Relaxed structures: Pm-3m TiRe(100) on P4/nmm Ba2OTe(001)

5 cells of TiRe(100) on 2 of Ba2OTe(001), with [02-1] along [110]; the film is strained by +3.0% and +3.0% in the plane and −3.0% along its normal. The learned potential PET-MAD placed the film on the substrate, for up to three pairs of terminations. DFT then relaxed up to 6 Å on each side of the interface, with the rest of the substrate held and the rest of the film rigid, and the same atoms of each slab alone.

The interface (16 Ba, 8 O, 20 Re, 8 Te and 20 Ti atoms), relaxed in r2SCAN+rVV10:
72
Lattice="5.0417 5.0417 0 -5.0417 5.0417 0 0 0 43.2" pbc="T T F"
Ba 0.003 2.524 6.869
Ba 0.003 7.565 6.869
Te -2.519 5.045 7.191
Te 2.523 5.045 7.191
O 0.005 2.526 9.249
O 0.005 7.567 9.249
Ba 2.514 2.521 10.151
Ba -0.006 5.042 10.155
Ba 5.036 5.042 10.155
Ba 2.514 7.563 10.151
O -2.521 5.042 11.032
O 2.521 5.042 11.032
Te 0 2.521 13.116
Te 0 7.563 13.116
Ba -2.521 5.042 13.471
Ba 2.521 5.042 13.471
Ba 0 2.521 16.785
Ba 0 7.563 16.785
Te -2.521 5.042 17.139
Te 2.521 5.042 17.139
O 0 2.521 19.224
O 0 7.563 19.224
Ba -2.526 2.537 20.096
Ba -5.031 5.048 20.115
Ba -0.014 5.038 20.086
Ba -2.517 7.553 20.105
O 2.511 5.05 20.913
O -2.513 5.042 20.958
Te 0.034 2.502 23.199
Te -0.011 7.598 23.202
Ba 2.482 5.064 23.349
Ba -2.489 5.024 23.497
Re 1.338 2.35 25.906
Re -1.134 2.626 25.879
Re -0.193 6.417 25.892
Re 0.071 8.914 25.878
Re 2.839 5.084 26.258
Ti -2.418 5.082 27.247
Ti 0.518 4.123 27.388
Ti 1.587 7.189 27.399
Ti -0.252 1.052 27.517
Ti -1.48 7.963 27.507
Re 2.622 5.095 28.834
Re 1.603 2.056 28.917
Re -1.41 3.09 28.855
Re -0.425 6.084 28.88
Re 0.613 9.099 28.88
Ti -0.403 1.055 30.432
Ti 0.579 4.09 30.417
Ti -2.425 5.077 30.393
Ti 1.611 7.119 30.41
Ti -1.42 8.101 30.434
Re 1.605 2.063 31.919
Re -1.42 3.071 31.919
Re 2.613 5.088 31.919
Re -0.412 6.096 31.919
Re 0.597 9.121 31.919
Ti -0.409 1.058 33.396
Ti 0.599 4.083 33.396
Ti -2.426 5.091 33.396
Ti 1.607 7.108 33.396
Ti -1.418 8.116 33.396
Re 1.604 2.062 35.029
Re -1.421 3.071 35.029
Re 2.612 5.087 35.029
Re -0.413 6.096 35.029
Re 0.595 9.121 35.029
Ti -0.411 1.053 36.331
Ti 0.598 4.078 36.331
Ti -2.427 5.086 36.331
Ti 1.606 7.103 36.331
Ti -1.419 8.111 36.331

The strained slab of Pm-3m TiRe(100) alone (20 Re and 20 Ti atoms), relaxed in r2SCAN+rVV10:
40
Lattice="5.0417 5.0417 0 -5.0417 5.0417 0 0 0 24" pbc="T T F"
Re -0.98 2.465 6.798
Re -0.741 6.686 6.808
Re 1.584 1.951 6.912
Re 3.05 5.144 6.873
Re 0.208 9.181 6.87
Ti 1.604 7.116 8.244
Ti 0.631 4.087 8.273
Ti -2.4 5.086 8.296
Ti -1.5 8.156 8.506
Ti -0.313 1.006 8.566
Re -1.392 3.082 9.75
Re 2.573 5.133 9.831
Re -0.407 6.102 9.764
Re 0.651 9.079 9.846
Re 1.623 2.066 9.885
Ti 0.583 4.096 11.347
Ti 1.612 7.106 11.332
Ti -0.405 1.067 11.409
Ti -2.397 5.083 11.354
Ti -1.413 8.114 11.394
Re 1.615 2.07 12.869
Re -1.41 3.078 12.869
Re 2.623 5.095 12.869
Re -0.402 6.103 12.869
Re 0.606 9.128 12.869
Ti -0.4 1.064 14.345
Ti 0.609 4.089 14.345
Ti -2.416 5.098 14.345
Ti 1.617 7.115 14.345
Ti -1.408 8.123 14.345
Re 1.613 2.069 15.979
Re -1.412 3.077 15.979
Re 2.622 5.094 15.979
Re -0.403 6.102 15.979
Re 0.605 9.127 15.979
Ti -0.401 1.059 17.281
Ti 0.607 4.084 17.281
Ti -2.417 5.093 17.281
Ti 1.616 7.109 17.281
Ti -1.409 8.118 17.281

The interface (16 Ba, 8 O, 20 Re, 8 Te and 20 Ti atoms), relaxed in r2SCAN+rVV10:
72
Lattice="5.0417 5.0417 0 -5.0417 5.0417 0 0 0 43.2" pbc="T T F"
Ba 0.003 2.524 6.875
Ba 0.003 7.565 6.875
Te -2.519 5.045 7.197
Te 2.523 5.045 7.197
O 0.005 2.526 9.255
O 0.005 7.567 9.255
Ba 2.514 2.521 10.157
Ba -0.006 5.042 10.161
Ba 5.036 5.042 10.161
Ba 2.514 7.563 10.157
O -2.521 5.042 11.038
O 2.521 5.042 11.038
Te 0 2.521 13.123
Te 0 7.563 13.123
Ba -2.521 5.042 13.477
Ba 2.521 5.042 13.477
Ba 0 2.521 16.791
Ba 0 7.563 16.791
Te -2.521 5.042 17.145
Te 2.521 5.042 17.145
O 0 2.521 19.23
O 0 7.563 19.23
Ba -5.037 5.038 20.092
Ba -0.008 5.038 20.092
Ba -2.521 7.548 20.091
Ba 2.52 7.56 20.092
O 2.519 5.03 20.893
O -2.523 5.029 20.971
Te 0.003 2.503 23.2
Te -0.011 7.546 23.2
Ba 2.518 5.025 23.317
Ba -2.523 5.024 23.375
Ti -0.455 1.05 26.211
Ti 0.439 3.951 26.21
Ti 1.44 7.096 26.21
Ti -1.46 7.99 26.211
Ti -2.53 5.022 26.413
Re 2.511 5.022 27.459
Re 1.508 2.014 27.576
Re -1.526 2.988 27.574
Re -0.496 6.026 27.575
Re 0.477 9.059 27.575
Ti -0.528 0.987 29.152
Ti 0.509 4.014 29.152
Ti -2.53 5.021 29.205
Ti 1.504 7.024 29.151
Ti -1.522 8.061 29.152
Re 1.503 1.998 30.65
Re -1.521 3.002 30.65
Re 2.512 5.021 30.638
Re -0.511 6.03 30.65
Re 0.493 9.054 30.65
Ti -0.514 0.988 32.136
Ti 0.495 4.013 32.136
Ti -2.53 5.021 32.136
Ti 1.503 7.038 32.136
Ti -1.522 8.046 32.136
Re 1.504 1.998 33.648
Re -1.521 3.006 33.648
Re 2.513 5.023 33.648
Re -0.512 6.031 33.648
Re 0.496 9.056 33.648
Ti -0.509 0.99 35.165
Ti 0.499 4.015 35.165
Ti -2.526 5.024 35.165
Ti 1.507 7.04 35.165
Ti -1.518 8.049 35.165
Re 1.508 1.998 36.4
Re -1.517 3.006 36.4
Re 2.516 5.023 36.4
Re -0.509 6.031 36.4
Re 0.499 9.056 36.4

The strained slab of Pm-3m TiRe(100) alone (20 Re and 20 Ti atoms), relaxed in r2SCAN+rVV10:
40
Lattice="5.0417 5.0417 0 -5.0417 5.0417 0 0 0 24" pbc="T T F"
Ti -0.513 0.986 6.95
Ti 0.495 4.011 6.95
Ti -2.53 5.019 6.95
Ti 1.504 7.036 6.95
Ti -1.521 8.044 6.95
Re 1.503 1.994 8.245
Re -1.522 3.003 8.245
Re 2.512 5.019 8.245
Re -0.513 6.028 8.245
Re 0.495 9.053 8.245
Ti -0.514 0.987 9.854
Ti 0.495 4.012 9.854
Ti -2.53 5.02 9.854
Ti 1.503 7.037 9.854
Ti -1.522 8.045 9.854
Re 1.503 1.995 11.336
Re -1.522 3.003 11.336
Re 2.511 5.02 11.336
Re -0.514 6.029 11.336
Re 0.495 9.053 11.336
Ti -0.514 0.987 12.828
Ti 0.494 4.012 12.828
Ti -2.531 5.02 12.828
Ti 1.503 7.037 12.828
Ti -1.522 8.045 12.828
Re 1.504 1.997 14.339
Re -1.521 3.005 14.339
Re 2.513 5.022 14.339
Re -0.512 6.03 14.339
Re 0.496 9.055 14.339
Ti -0.509 0.989 15.857
Ti 0.499 4.014 15.857
Ti -2.526 5.023 15.857
Ti 1.507 7.039 15.857
Ti -1.518 8.048 15.857
Re 1.508 1.997 17.092
Re -1.517 3.006 17.092
Re 2.516 5.022 17.092
Re -0.509 6.03 17.092
Re 0.499 9.056 17.092
